Relaxed structures: P-4m2 AlInAs2(100) [zincblende (110)] on R-3 CaSnF6(01-12)

5 cells of AlInAs2(100) on 4 of CaSnF6(01-12), with [001] along [01-1-1]; the film is strained by +0.0% and −0.2% in the plane and +0.1% along its normal. The learned potential PET-MAD placed the film on the substrate, for up to three pairs of terminations. DFT then relaxed up to 6 Å on each side of the interface, with the rest of the substrate held and the rest of the film rigid, and the same atoms of each slab alone.

The interface (30 Al, 60 As, 20 Ca, 120 F, 30 In and 20 Sn atoms), relaxed in r2SCAN+rVV10:
280
Lattice="0 5.8886 0 -20.7052 0 0 0 0 57.6" pbc="T T F"
F -17.192 5.85 7.112
F -12.015 5.85 7.112
F -6.839 5.85 7.112
F -1.663 5.85 7.112
F -18.943 3.859 8.229
F -13.766 3.859 8.229
F -8.59 3.859 8.229
F -3.414 3.859 8.229
F -19.674 0.696 8.293
F -14.498 0.696 8.293
F -9.321 0.696 8.293
F -4.145 0.696 8.293
Sn -18.057 5.557 8.8
Sn -12.881 5.557 8.8
Sn -7.704 5.557 8.8
Sn -2.528 5.557 8.8
Ca -20.64 2.577 8.916
Ca -15.464 2.577 8.916
Ca -10.288 2.577 8.916
Ca -5.112 2.577 8.916
F -16.521 4.454 9.421
F -11.345 4.454 9.421
F -6.168 4.454 9.421
F -0.992 4.454 9.421
F -17.266 1.381 9.456
F -12.09 1.381 9.456
F -6.913 1.381 9.456
F -1.737 1.381 9.456
F -18.82 5.275 10.61
F -13.644 5.275 10.61
F -8.467 5.275 10.61
F -3.291 5.275 10.61
F -19.892 2.3 10.967
F -14.715 2.3 10.967
F -9.539 2.3 10.967
F -4.363 2.3 10.967
F -16.328 0.304 12.15
F -11.152 0.304 12.15
F -5.976 0.304 12.15
F -0.799 0.304 12.15
F -17.114 3.021 12.158
F -11.938 3.021 12.158
F -6.762 3.021 12.158
F -1.585 3.021 12.158
Sn -15.529 2.008 12.743
Sn -10.353 2.008 12.743
Sn -5.176 2.008 12.743
Sn 0 2.008 12.743
Ca -18.117 4.952 12.743
Ca -12.941 4.952 12.743
Ca -7.765 4.952 12.743
Ca -2.588 4.952 12.743
F -19.11 0.998 13.332
F -13.934 0.998 13.332
F -8.758 0.998 13.332
F -3.581 0.998 13.332
F -19.904 3.715 13.338
F -14.728 3.715 13.338
F -9.552 3.715 13.338
F -4.375 3.715 13.338
F -16.323 1.703 14.528
F -11.147 1.703 14.528
F -5.97 1.703 14.528
F -0.794 1.703 14.528
F -17.323 4.588 14.82
F -12.147 4.588 14.82
F -6.971 4.588 14.82
F -1.794 4.588 14.82
F -18.918 2.576 16.01
F -13.742 2.576 16.01
F -8.566 2.576 16.01
F -3.389 2.576 16.01
F -19.712 5.292 16.016
F -14.536 5.292 16.016
F -9.36 5.292 16.016
F -4.183 5.292 16.016
Ca -15.529 1.338 16.605
Ca -10.353 1.338 16.605
Ca -5.176 1.338 16.605
Ca 0 1.338 16.605
Sn -18.117 4.283 16.605
Sn -12.941 4.283 16.605
Sn -7.765 4.283 16.605
Sn -2.588 4.283 16.605
F -17.316 0.101 17.201
F -12.14 0.101 17.201
F -6.963 0.101 17.201
F -1.787 0.101 17.201
F -16.522 3.274 17.195
F -11.346 3.274 17.195
F -6.169 3.274 17.195
F -0.993 3.274 17.195
F -18.911 3.978 18.391
F -13.735 3.978 18.391
F -8.558 3.978 18.391
F -3.382 3.978 18.391
F -19.911 0.974 18.683
F -14.735 0.974 18.683
F -9.559 0.974 18.683
F -4.382 0.974 18.683
F -17.124 1.678 19.878
F -11.948 1.678 19.878
F -6.771 1.678 19.878
F -1.595 1.678 19.878
F -16.33 4.851 19.873
F -11.154 4.851 19.873
F -5.978 4.851 19.873
F -0.801 4.851 19.873
Sn -15.529 0.669 20.468
Sn -10.353 0.669 20.468
Sn -5.176 0.669 20.468
Sn 0 0.669 20.468
Ca -18.117 3.614 20.468
Ca -12.941 3.614 20.468
Ca -7.765 3.614 20.468
Ca -2.588 3.614 20.468
F -19.917 2.381 21.04
F -14.747 2.389 21.041
F -19.1 5.559 21.029
F -13.899 5.57 20.989
F -8.744 5.555 21.043
F -3.574 5.552 21.029
F -9.54 2.364 21.075
F -4.352 2.36 21.058
F -16.125 0.346 22.333
F -11.036 0.333 22.277
F -5.881 0.385 22.286
F -0.75 0.395 22.276
F -6.864 3.293 22.442
F -1.8 3.344 22.498
F -17.588 3.118 22.579
F -12.339 3.292 22.554
F -4.267 3.943 23.622
F -3.252 1.264 23.765
F -8.232 1.273 23.866
F -9.184 3.873 23.857
F -19.783 4.153 23.945
F -19.11 1.3 23.998
F -13.688 1.405 24.174
Ca -10.014 0.022 24.324
Sn -7.468 3.02 24.283
Sn -2.634 3.051 24.25
Ca -5.019 0.038 24.385
Sn -18.258 3.006 24.434
F -14.379 3.997 24.429
Ca -0.235 0.117 24.481
F -11.003 2.003 24.523
Sn -12.659 3.047 24.474
Ca -15.481 0.094 24.603
F -5.775 2.134 24.675
F -6.9 4.829 24.74
F -0.927 2.274 24.783
F -17.241 4.631 24.779
F -11.843 4.798 24.752
F -2.143 4.869 24.763
F -16.638 2.018 24.958
F -3.344 2.825 26.145
F -7.818 2.825 26.266
F -19.233 2.884 26.259
F -12.389 2.887 26.483
As -13.845 0.262 27.338
As -9.689 0.427 27.296
As -5.402 0.468 27.335
As -1.14 0.561 27.343
As -17.828 0.291 27.389
Al -11.833 1.647 27.743
Al -7.576 1.679 27.701
Al -19.723 1.793 27.733
Al -3.303 1.753 27.682
Al -15.829 1.406 28.119
In -9.607 4.797 29.449
In -5.424 4.826 29.469
In -1.251 4.894 29.457
As -7.511 3.22 29.602
As -3.319 3.268 29.598
In -13.717 4.742 29.561
In -17.881 4.816 29.612
As -19.928 3.246 29.665
As -15.815 3.207 29.713
As -11.656 3.16 29.652
As -13.712 0.472 31.642
As -9.571 0.459 31.607
As -5.433 0.492 31.617
As -1.302 0.494 31.636
As -17.864 0.514 31.687
Al -19.949 1.847 31.692
Al -15.78 1.818 31.733
Al -11.632 1.816 31.705
Al -7.509 1.847 31.664
Al -3.363 1.869 31.653
As -19.929 3.198 33.738
As -15.788 3.198 33.738
As -11.647 3.198 33.738
As -7.506 3.198 33.738
As -3.365 3.198 33.738
In -17.859 4.796 33.738
In -13.717 4.796 33.738
In -9.576 4.796 33.738
In -5.436 4.796 33.738
In -1.294 4.796 33.738
As -17.859 0.506 35.81
As -13.717 0.506 35.81
As -9.576 0.506 35.81
As -5.436 0.506 35.81
As -1.294 0.506 35.81
Al -19.929 1.852 35.81
Al -15.788 1.852 35.81
Al -11.647 1.852 35.81
Al -7.506 1.852 35.81
Al -3.365 1.852 35.81
As -19.929 3.198 37.883
As -15.788 3.198 37.883
As -11.647 3.198 37.883
As -7.506 3.198 37.883
As -3.365 3.198 37.883
In -17.859 4.796 37.883
In -13.717 4.796 37.883
In -9.576 4.796 37.883
In -5.436 4.796 37.883
In -1.294 4.796 37.883
As -17.859 0.506 39.956
As -13.717 0.506 39.956
As -9.576 0.506 39.956
As -5.436 0.506 39.956
As -1.294 0.506 39.956
Al -19.929 1.852 39.956
Al -15.788 1.852 39.956
Al -11.647 1.852 39.956
Al -7.506 1.852 39.956
Al -3.365 1.852 39.956
As -19.929 3.198 42.028
As -15.788 3.198 42.028
As -11.647 3.198 42.028
As -7.506 3.198 42.028
As -3.365 3.198 42.028
In -17.859 4.796 42.028
In -13.717 4.796 42.028
In -9.576 4.796 42.028
In -5.436 4.796 42.028
In -1.294 4.796 42.028
As -17.859 0.506 44.101
As -13.717 0.506 44.101
As -9.576 0.506 44.101
As -5.436 0.506 44.101
As -1.294 0.506 44.101
Al -19.929 1.852 44.101
Al -15.788 1.852 44.101
Al -11.647 1.852 44.101
Al -7.506 1.852 44.101
Al -3.365 1.852 44.101
In -17.854 4.782 46.147
In -13.713 4.782 46.147
In -9.572 4.782 46.147
In -5.431 4.782 46.147
In -1.29 4.782 46.147
As -19.926 3.167 46.186
As -15.785 3.167 46.186
As -11.643 3.167 46.186
As -7.503 3.167 46.186
As -3.361 3.167 46.186
As -17.857 0.504 48.244
As -13.716 0.504 48.244
As -9.575 0.504 48.244
As -5.434 0.504 48.244
As -1.293 0.504 48.244
Al -19.927 1.85 48.309
Al -15.786 1.85 48.309
Al -11.645 1.85 48.309
Al -7.504 1.85 48.309
Al -3.363 1.85 48.309
In -17.86 4.356 49.839
In -13.719 4.356 49.839
In -9.578 4.356 49.839
In -5.437 4.356 49.839
In -1.296 4.356 49.839
As -19.931 2.975 50.492
As -15.79 2.975 50.492
As -11.649 2.975 50.492
As -7.508 2.975 50.492
As -3.367 2.975 50.492

The strained slab of P-4m2 AlInAs2(100) [zincblende (110)] alone (30 Al, 60 As and 30 In atoms), relaxed in r2SCAN+rVV10:
120
Lattice="0 5.8886 0 -20.7052 0 0 0 0 38.4" pbc="T T F"
As -17.864 0.344 7.557
As -13.724 0.343 7.556
As -9.584 0.343 7.556
As -5.444 0.344 7.557
As -1.301 0.344 7.558
Al -19.935 1.42 8.322
Al -15.794 1.42 8.322
Al -11.654 1.42 8.321
Al -7.514 1.42 8.321
Al -3.373 1.42 8.322
In -17.864 4.806 9.798
In -13.723 4.806 9.797
In -9.583 4.806 9.797
In -5.442 4.806 9.797
In -1.3 4.806 9.798
As -19.935 3.201 9.979
As -15.794 3.2 9.979
As -11.653 3.2 9.978
As -7.512 3.2 9.978
As -3.371 3.201 9.979
As -17.864 0.455 11.965
As -13.723 0.454 11.965
As -9.582 0.454 11.965
As -5.442 0.454 11.965
As -1.3 0.455 11.965
Al -19.935 1.817 12.031
Al -15.794 1.817 12.031
Al -11.653 1.817 12.03
Al -7.512 1.817 12.031
Al -3.371 1.817 12.031
As -19.935 3.176 14.074
As -15.794 3.176 14.074
As -11.653 3.176 14.074
As -7.512 3.176 14.074
As -3.371 3.176 14.074
In -17.864 4.774 14.074
In -13.723 4.774 14.074
In -9.582 4.774 14.074
In -5.441 4.774 14.074
In -1.3 4.774 14.074
As -17.864 0.484 16.146
As -13.723 0.484 16.146
As -9.582 0.484 16.146
As -5.441 0.484 16.146
As -1.3 0.484 16.146
Al -19.935 1.83 16.146
Al -15.794 1.83 16.146
Al -11.653 1.83 16.146
Al -7.512 1.83 16.146
Al -3.371 1.83 16.146
As -19.935 3.176 18.219
As -15.794 3.176 18.219
As -11.653 3.176 18.219
As -7.512 3.176 18.219
As -3.371 3.176 18.219
In -17.864 4.774 18.219
In -13.723 4.774 18.219
In -9.582 4.774 18.219
In -5.441 4.774 18.219
In -1.3 4.774 18.219
As -17.864 0.484 20.292
As -13.723 0.484 20.292
As -9.582 0.484 20.292
As -5.441 0.484 20.292
As -1.3 0.484 20.292
Al -19.935 1.83 20.292
Al -15.794 1.83 20.292
Al -11.653 1.83 20.292
Al -7.512 1.83 20.292
Al -3.371 1.83 20.292
As -19.935 3.176 22.364
As -15.794 3.176 22.364
As -11.653 3.176 22.364
As -7.512 3.176 22.364
As -3.371 3.176 22.364
In -17.864 4.774 22.364
In -13.723 4.774 22.364
In -9.582 4.774 22.364
In -5.441 4.774 22.364
In -1.3 4.774 22.364
As -17.864 0.484 24.437
As -13.723 0.484 24.437
As -9.582 0.484 24.437
As -5.441 0.484 24.437
As -1.3 0.484 24.437
Al -19.935 1.83 24.437
Al -15.794 1.83 24.437
Al -11.653 1.83 24.437
Al -7.512 1.83 24.437
Al -3.371 1.83 24.437
As -19.931 3.145 26.522
As -15.79 3.145 26.522
As -11.649 3.145 26.522
As -7.508 3.145 26.522
As -3.367 3.145 26.522
In -17.86 4.76 26.483
In -13.719 4.76 26.483
In -9.578 4.76 26.483
In -5.437 4.76 26.483
In -1.296 4.76 26.483
As -17.863 0.482 28.58
As -13.722 0.482 28.58
As -9.581 0.482 28.58
As -5.44 0.482 28.58
As -1.299 0.482 28.58
Al -19.933 1.828 28.645
Al -15.792 1.828 28.645
Al -11.651 1.828 28.645
Al -7.51 1.828 28.645
Al -3.369 1.828 28.645
In -17.866 4.334 30.175
In -13.725 4.334 30.175
In -9.584 4.334 30.175
In -5.443 4.334 30.175
In -1.302 4.334 30.175
As -19.937 2.954 30.828
As -15.796 2.954 30.828
As -11.655 2.954 30.828
As -7.514 2.954 30.828
As -3.373 2.954 30.828

The interface (30 Al, 60 As, 20 Ca, 120 F, 30 In and 20 Sn atoms), relaxed in r2SCAN+rVV10:
280
Lattice="0 5.8886 0 -20.7052 0 0 0 0 57.6" pbc="T T F"
F -17.192 5.85 6.994
F -12.015 5.85 6.994
F -6.839 5.85 6.994
F -1.663 5.85 6.994
F -18.943 3.859 8.111
F -13.766 3.859 8.111
F -8.59 3.859 8.111
F -3.414 3.859 8.111
F -19.674 0.696 8.175
F -14.498 0.696 8.175
F -9.321 0.696 8.175
F -4.145 0.696 8.175
Sn -18.057 5.557 8.682
Sn -12.881 5.557 8.682
Sn -7.704 5.557 8.682
Sn -2.528 5.557 8.682
Ca -20.64 2.577 8.798
Ca -15.464 2.577 8.798
Ca -10.288 2.577 8.798
Ca -5.112 2.577 8.798
F -17.266 1.381 9.337
F -12.09 1.381 9.337
F -6.913 1.381 9.337
F -1.737 1.381 9.337
F -16.521 4.454 9.303
F -11.345 4.454 9.303
F -6.168 4.454 9.303
F -0.992 4.454 9.303
F -18.82 5.275 10.492
F -13.644 5.275 10.492
F -8.467 5.275 10.492
F -3.291 5.275 10.492
F -19.892 2.3 10.849
F -14.715 2.3 10.849
F -9.539 2.3 10.849
F -4.363 2.3 10.849
F -16.328 0.304 12.032
F -11.152 0.304 12.032
F -5.976 0.304 12.032
F -0.799 0.304 12.032
F -17.114 3.021 12.04
F -11.938 3.021 12.04
F -6.762 3.021 12.04
F -1.585 3.021 12.04
Sn -15.529 2.008 12.625
Sn -10.353 2.008 12.625
Sn -5.176 2.008 12.625
Sn 0 2.008 12.625
Ca -18.117 4.952 12.625
Ca -12.941 4.952 12.625
Ca -7.765 4.952 12.625
Ca -2.588 4.952 12.625
F -19.11 0.998 13.214
F -13.934 0.998 13.214
F -8.758 0.998 13.214
F -3.581 0.998 13.214
F -19.904 3.715 13.22
F -14.728 3.715 13.22
F -9.552 3.715 13.22
F -4.375 3.715 13.22
F -16.323 1.703 14.41
F -11.147 1.703 14.41
F -5.97 1.703 14.41
F -0.794 1.703 14.41
F -17.323 4.588 14.702
F -12.147 4.588 14.702
F -6.971 4.588 14.702
F -1.794 4.588 14.702
F -18.918 2.576 15.892
F -13.742 2.576 15.892
F -8.566 2.576 15.892
F -3.389 2.576 15.892
F -19.712 5.292 15.898
F -14.536 5.292 15.898
F -9.36 5.292 15.898
F -4.183 5.292 15.898
Ca -15.529 1.338 16.487
Ca -10.353 1.338 16.487
Ca -5.176 1.338 16.487
Ca 0 1.338 16.487
Sn -18.117 4.283 16.487
Sn -12.941 4.283 16.487
Sn -7.765 4.283 16.487
Sn -2.588 4.283 16.487
F -17.316 0.101 17.082
F -12.14 0.101 17.082
F -6.963 0.101 17.082
F -1.787 0.101 17.082
F -16.522 3.274 17.077
F -11.346 3.274 17.077
F -6.169 3.274 17.077
F -0.993 3.274 17.077
F -18.911 3.978 18.272
F -13.735 3.978 18.272
F -8.558 3.978 18.272
F -3.382 3.978 18.272
F -19.911 0.974 18.565
F -14.735 0.974 18.565
F -9.559 0.974 18.565
F -4.382 0.974 18.565
F -17.124 1.678 19.76
F -11.948 1.678 19.76
F -6.771 1.678 19.76
F -1.595 1.678 19.76
F -16.33 4.851 19.754
F -11.154 4.851 19.754
F -5.978 4.851 19.754
F -0.801 4.851 19.754
Sn -15.529 0.669 20.35
Sn -10.353 0.669 20.35
Sn -5.176 0.669 20.35
Sn 0 0.669 20.35
Ca -18.117 3.614 20.35
Ca -12.941 3.614 20.35
Ca -7.765 3.614 20.35
Ca -2.588 3.614 20.35
F -19.906 2.374 20.939
F -14.717 2.368 20.937
F -9.54 2.364 20.938
F -4.378 2.375 20.93
F -19.097 5.557 20.905
F -13.925 5.553 20.913
F -8.754 5.552 20.916
F -3.565 5.56 20.895
F -16.235 0.373 22.165
F -11.095 0.391 22.157
F -5.904 0.371 22.164
F -0.677 0.361 22.185
F -17.372 3.246 22.408
F -7.031 3.173 22.374
F -12.071 3.308 22.354
F -1.926 3.139 22.455
F -14.509 3.943 23.539
F -9.464 4.001 23.541
F -13.587 1.285 23.584
F -8.592 1.255 23.709
F -4.187 4.146 23.681
F -3.507 1.298 23.78
F -18.9 1.376 23.856
F -19.614 4.045 23.892
Sn -12.861 3.029 24.124
Sn -7.857 3.022 24.146
Ca -15.311 0.045 24.226
Ca -10.373 0.045 24.271
Ca -20.656 0.094 24.334
Ca -5.299 0.099 24.338
Sn -2.675 3.013 24.276
Sn -17.949 3.052 24.273
F -7.149 4.807 24.535
F -12.262 4.834 24.633
F -16.312 2.01 24.659
F -11.215 2.107 24.68
F -6.201 2.138 24.747
F -1.674 4.649 24.697
F -17.122 4.791 24.665
F -1.09 1.982 24.911
F -8.65 2.927 25.946
F -13.536 2.801 25.951
F -3.602 2.921 26.009
F -18.304 2.887 26.19
As -19.207 0.018 27.324
As -15.014 0.098 27.336
As -2.569 0.055 27.403
As -10.774 0.165 27.364
As -6.58 0.194 27.378
In -17.154 1.533 27.767
In -12.928 1.564 27.793
In -8.685 1.63 27.826
In -4.504 1.663 27.896
In -0.519 1.491 27.959
As -17.062 3.44 29.532
As -12.892 3.49 29.532
Al -19.134 4.786 29.5
Al -14.993 4.8 29.479
Al -10.808 4.844 29.495
Al -6.651 4.894 29.516
As -8.72 3.533 29.569
As -4.608 3.532 29.638
As -0.501 3.472 29.595
Al -2.55 4.854 29.573
As -19.097 0.244 31.606
As -14.966 0.251 31.596
As -10.827 0.275 31.611
As -6.694 0.285 31.639
In -17.032 1.865 31.641
In -12.902 1.882 31.627
In -8.76 1.895 31.634
As -2.537 0.286 31.66
In -4.62 1.868 31.667
In -0.452 1.855 31.672
As -17.037 3.481 33.704
As -12.896 3.481 33.704
As -8.755 3.481 33.704
As -4.614 3.481 33.704
As -0.472 3.481 33.704
Al -19.107 4.827 33.704
Al -14.966 4.827 33.704
Al -10.825 4.827 33.704
Al -6.684 4.827 33.704
Al -2.543 4.827 33.704
As -19.107 0.284 35.777
As -14.966 0.284 35.777
As -10.825 0.284 35.777
As -6.684 0.284 35.777
As -2.543 0.284 35.777
In -17.037 1.882 35.777
In -12.896 1.882 35.777
In -8.755 1.882 35.777
In -4.614 1.882 35.777
In -0.472 1.882 35.777
As -17.037 3.481 37.85
As -12.896 3.481 37.85
As -8.755 3.481 37.85
As -4.614 3.481 37.85
As -0.472 3.481 37.85
Al -19.107 4.827 37.85
Al -14.966 4.827 37.85
Al -10.825 4.827 37.85
Al -6.684 4.827 37.85
Al -2.543 4.827 37.85
As -19.107 0.284 39.922
As -14.966 0.284 39.922
As -10.825 0.284 39.922
As -6.684 0.284 39.922
As -2.543 0.284 39.922
In -17.037 1.882 39.922
In -12.896 1.882 39.922
In -8.755 1.882 39.922
In -4.614 1.882 39.922
In -0.472 1.882 39.922
As -17.037 3.481 41.995
As -12.896 3.481 41.995
As -8.755 3.481 41.995
As -4.614 3.481 41.995
As -0.472 3.481 41.995
Al -19.107 4.827 41.995
Al -14.966 4.827 41.995
Al -10.825 4.827 41.995
Al -6.684 4.827 41.995
Al -2.543 4.827 41.995
As -19.107 0.284 44.068
As -14.966 0.284 44.068
As -10.825 0.284 44.068
As -6.684 0.284 44.068
As -2.543 0.284 44.068
In -17.037 1.882 44.068
In -12.896 1.882 44.068
In -8.755 1.882 44.068
In -4.614 1.882 44.068
In -0.472 1.882 44.068
Al -19.107 4.81 46.111
Al -14.966 4.81 46.111
Al -10.825 4.81 46.111
Al -6.684 4.81 46.111
Al -2.543 4.81 46.111
As -17.037 3.456 46.167
As -12.896 3.456 46.167
As -8.755 3.456 46.167
As -4.614 3.456 46.167
As -0.473 3.456 46.167
As -19.107 0.308 48.155
As -14.966 0.308 48.155
As -10.825 0.308 48.155
As -6.684 0.308 48.155
As -2.543 0.308 48.155
In -17.035 1.917 48.334
In -12.894 1.917 48.334
In -8.753 1.917 48.334
In -4.612 1.917 48.334
In -0.471 1.917 48.334
Al -19.111 4.433 49.825
Al -14.97 4.433 49.825
Al -10.829 4.433 49.825
Al -6.688 4.433 49.825
Al -2.547 4.433 49.825
As -17.041 3.35 50.568
As -12.9 3.35 50.568
As -8.759 3.35 50.568
As -4.617 3.35 50.568
As -0.476 3.35 50.568

The strained slab of P-4m2 AlInAs2(100) [zincblende (110)] alone (30 Al, 60 As and 30 In atoms), relaxed in r2SCAN+rVV10:
120
Lattice="0 5.8886 0 -20.7052 0 0 0 0 38.4" pbc="T T F"
As -19.075 0.067 7.572
As -14.934 0.066 7.572
As -10.793 0.066 7.572
As -6.652 0.066 7.573
As -2.512 0.068 7.572
In -17.004 1.448 8.225
In -12.864 1.447 8.227
In -8.723 1.447 8.226
In -4.582 1.447 8.227
In -0.441 1.449 8.225
As -17.002 3.482 9.82
As -12.861 3.481 9.822
As -8.721 3.481 9.821
As -4.579 3.482 9.821
As -0.437 3.481 9.821
Al -19.071 4.83 9.756
Al -14.93 4.829 9.757
Al -10.79 4.828 9.757
Al -6.65 4.828 9.756
Al -2.508 4.828 9.756
As -19.069 0.258 11.881
As -14.928 0.258 11.881
As -10.787 0.257 11.881
As -6.646 0.257 11.882
As -2.506 0.257 11.881
In -16.998 1.873 11.918
In -12.856 1.873 11.919
In -8.715 1.872 11.919
In -4.575 1.872 11.919
In -0.434 1.872 11.919
As -17.002 3.485 13.965
As -12.861 3.485 13.965
As -8.72 3.485 13.965
As -4.579 3.485 13.965
As -0.438 3.485 13.965
Al -19.073 4.831 13.965
Al -14.932 4.831 13.965
Al -10.791 4.831 13.965
Al -6.65 4.831 13.965
Al -2.509 4.831 13.965
As -19.073 0.288 16.038
As -14.932 0.288 16.038
As -10.791 0.288 16.038
As -6.65 0.288 16.038
As -2.509 0.288 16.038
In -17.002 1.886 16.038
In -12.861 1.886 16.038
In -8.72 1.886 16.038
In -4.579 1.886 16.038
In -0.438 1.886 16.038
As -17.002 3.485 18.11
As -12.861 3.485 18.11
As -8.72 3.485 18.11
As -4.579 3.485 18.11
As -0.438 3.485 18.11
Al -19.073 4.831 18.11
Al -14.932 4.831 18.11
Al -10.791 4.831 18.11
Al -6.65 4.831 18.11
Al -2.509 4.831 18.11
As -19.073 0.288 20.183
As -14.932 0.288 20.183
As -10.791 0.288 20.183
As -6.65 0.288 20.183
As -2.509 0.288 20.183
In -17.002 1.886 20.183
In -12.861 1.886 20.183
In -8.72 1.886 20.183
In -4.579 1.886 20.183
In -0.438 1.886 20.183
As -17.002 3.485 22.255
As -12.861 3.485 22.255
As -8.72 3.485 22.255
As -4.579 3.485 22.255
As -0.438 3.485 22.255
Al -19.073 4.831 22.255
Al -14.932 4.831 22.255
Al -10.791 4.831 22.255
Al -6.65 4.831 22.255
Al -2.509 4.831 22.255
As -19.073 0.288 24.328
As -14.932 0.288 24.328
As -10.791 0.288 24.328
As -6.65 0.288 24.328
As -2.509 0.288 24.328
In -17.002 1.886 24.328
In -12.861 1.886 24.328
In -8.72 1.886 24.328
In -4.579 1.886 24.328
In -0.438 1.886 24.328
As -17.002 3.461 26.427
As -12.861 3.461 26.427
As -8.72 3.461 26.427
As -4.579 3.461 26.427
As -0.438 3.461 26.427
Al -19.073 4.814 26.372
Al -14.932 4.814 26.372
Al -10.791 4.814 26.372
Al -6.65 4.814 26.372
Al -2.509 4.814 26.372
As -19.072 0.312 28.415
As -14.931 0.312 28.415
As -10.79 0.312 28.415
As -6.649 0.312 28.415
As -2.508 0.312 28.415
In -17 1.922 28.595
In -12.859 1.922 28.595
In -8.718 1.922 28.595
In -4.577 1.922 28.595
In -0.436 1.922 28.595
Al -19.076 4.437 30.085
Al -14.935 4.437 30.085
Al -10.794 4.437 30.085
Al -6.653 4.437 30.085
Al -2.512 4.437 30.085
As -17.006 3.354 30.828
As -12.865 3.354 30.828
As -8.724 3.354 30.828
As -4.583 3.354 30.828
As -0.442 3.354 30.828
